Relaxed crystal structures

TaCo2B (P21/c), relaxed in r2SCAN:
{"group": "P2_1/c", "cell": {"a": 4.576, "b": 6.387, "c": 6.232, "beta": 110.31}, "sites": [["Ta", "4e", 0.1165, 0.2328, 0.0286], ["Co", "4e", 0.2843, 0.5559, 0.8465], ["Co", "4e", 0.3039, 0.5555, 0.3009], ["B", "4e", 0.4505, 0.7247, 0.6145]]}

Co2TaAl (Fm-3m), relaxed in PBE:
{"group": "Fm-3m", "cell": {"a": 5.956}, "sites": [["Ta", "4a", 0, 0, 0], ["Al", "4b", 0.5, 0.5, 0.5], ["Co", "8c", 0.25, 0.25, 0.25]]}

YMgFe2Co2 (Imm2), relaxed in r2SCAN:
{"group": "Imm2", "cell": {"a": 5.071, "b": 5.038, "c": 7.013}, "sites": [["Y", "2a", 0, 0, 0], ["Mg", "2b", 0, 0.5, 0.254], ["Fe", "4c", 0.2475, 0, 0.3797], ["Co", "4d", 0, 0.2513, 0.6282]]}

TiCoRhSn (F-43m), relaxed in r2SCAN:
{"group": "F-43m", "cell": {"a": 6.216}, "sites": [["Ti", "4a", 0, 0, 0], ["Sn", "4b", 0.5, 0.5, 0.5], ["Co", "4c", 0.25, 0.25, 0.25], ["Rh", "4d", 0.75, 0.75, 0.75]]}

TaFeCoGe (F-43m), relaxed in r2SCAN:
{"group": "F-43m", "cell": {"a": 5.906}, "sites": [["Ta", "4a", 0, 0, 0], ["Ge", "4b", 0.5, 0.5, 0.5], ["Co", "4c", 0.25, 0.25, 0.25], ["Fe", "4d", 0.75, 0.75, 0.75]]}

MnFeCo2B2 (Fmm2), relaxed in r2SCAN:
{"group": "Fmm2", "cell": {"a": 4.244, "b": 7.205, "c": 7.092}, "sites": [["Mn", "4a", 0, 0, 0.165], ["Fe", "4a", 0, 0, 0.8331], ["Co", "8c", 0, 0.3333, 0.0035], ["B", "8b", 0.25, 0.25, 0.2555]]}
